Relaxed surfaces of ThRhP (P63/mmc)

Miller indices refer to the conventional cell with roughly a = 4.1 Å, c = 7.9 Å. A slab's termination, or an adsorbate's site, needn't be the most stable one. Unless it was free, the lattice is the bulk crystal's, which may come from another functional.

A (10-12) slab (6 P, 6 Rh and 6 Th atoms), relaxed in RPBE with the first 6 atoms held:
18
Lattice="4.2143 0 0 0 10.7083 0 0 0 21.8509" pbc="T T F"
P 2.107 3.47 10.48
Rh 0 8.824 10.48
Th 2.107 0.379 10.925
Th 0 5.733 10.925
Rh 0 2.641 11.371
P 2.107 7.995 11.371
P 0 5.991 7.945
Rh 2.107 0.58 8.178
Th 2.107 8.031 8.331
Th 0 2.749 8.389
P 0 10.226 8.381
Rh 2.107 4.879 8.546
Rh 2.107 6.586 13.304
P 0 1.24 13.47
Th 2.107 3.434 13.52
Th 0 8.716 13.462
Rh 2.107 0.177 13.673
P 0 5.474 13.906

A (10-12) slab (6 P, 6 Rh and 6 Th atoms), relaxed in RPBE with the first 10 atoms held:
18
Lattice="4.2143 0 0 0 10.7083 0 0 0 21.8509" pbc="T T F"
P 0 5.991 6.695
Rh 2.107 0.58 6.928
Th 0 2.749 7.139
Th 2.107 8.031 7.081
P 0 10.226 7.131
Rh 2.107 4.879 7.296
P 2.107 3.47 9.23
Rh 0 8.824 9.23
Th 2.107 0.379 9.675
Th 0 5.733 9.675
P 2.107 7.865 9.987
Rh 0 2.573 10.087
Rh 2.107 6.581 12.008
P 0 1.212 12.213
Th 0 8.68 12.155
Th 2.107 3.409 12.251
Rh 2.107 0.132 12.407
P 0 5.439 12.644

A (10-12) slab with C added as an adsorbate (1 C, 12 P, 12 Rh and 12 Th atoms), relaxed in RPBE with the first 20 atoms held:
37
Lattice="8.4285 0 0 0 10.7083 0 0 0 21.8509" pbc="T T F"
P 0 5.991 6.695
P 4.214 5.991 6.695
Rh 2.107 0.58 6.928
Rh 6.321 0.58 6.928
Th 0 2.749 7.139
Th 4.214 2.749 7.139
Th 2.107 8.031 7.081
Th 6.321 8.031 7.081
P 0 10.226 7.131
P 4.214 10.226 7.131
Rh 2.107 4.879 7.296
Rh 6.321 4.879 7.296
P 2.107 3.47 9.23
P 6.321 3.47 9.23
Rh 0 8.824 9.23
Rh 4.214 8.824 9.23
Th 2.107 0.379 9.675
Th 6.321 0.379 9.675
Th 0 5.733 9.675
Th 4.214 5.733 9.675
P 2.107 7.859 10.033
P 6.321 7.857 9.962
Rh 0 2.579 10.071
Rh 4.214 2.579 10.071
Rh 6.322 6.423 11.958
P 0.114 1.236 12.192
P 4.1 1.236 12.192
Th 2.107 3.445 12.247
Th 6.321 3.411 12.248
Rh 2.107 6.859 12.218
Th 4.443 8.692 12.192
Th 8.201 8.692 12.192
Rh 6.322 0.241 12.433
P 0.048 5.45 12.606
P 4.166 5.45 12.606
Rh 2.107 10.644 12.589
C 2.107 8.748 13.002

A (10-12) slab (12 P, 12 Rh and 12 Th atoms), relaxed in RPBE with the first 20 atoms held:
36
Lattice="8.4285 0 0 0 10.7083 0 0 0 21.8509" pbc="T T F"
P 0 5.991 6.695
P 4.214 5.991 6.695
Rh 2.107 0.58 6.928
Rh 6.321 0.58 6.928
Th 0 2.749 7.139
Th 4.214 2.749 7.139
Th 2.107 8.031 7.081
Th 6.321 8.031 7.081
P 0 10.226 7.131
P 4.214 10.226 7.131
Rh 2.107 4.879 7.296
Rh 6.321 4.879 7.296
P 2.107 3.47 9.23
P 6.321 3.47 9.23
Rh 0 8.824 9.23
Rh 4.214 8.824 9.23
Th 2.107 0.379 9.675
Th 6.321 0.379 9.675
Th 0 5.733 9.675
Th 4.214 5.733 9.675
P 2.107 7.867 9.988
P 6.321 7.868 9.986
Rh 0.001 2.57 10.084
Rh 4.214 2.57 10.084
Rh 2.107 6.594 12.016
Rh 6.321 6.576 12.006
P 0.005 1.208 12.21
P 4.21 1.208 12.21
Th 0 8.67 12.155
Th 4.215 8.67 12.155
Th 2.107 3.409 12.254
Th 6.321 3.407 12.253
Rh 2.107 0.122 12.409
Rh 6.321 0.138 12.407
P 0.002 5.435 12.643
P 4.212 5.435 12.643
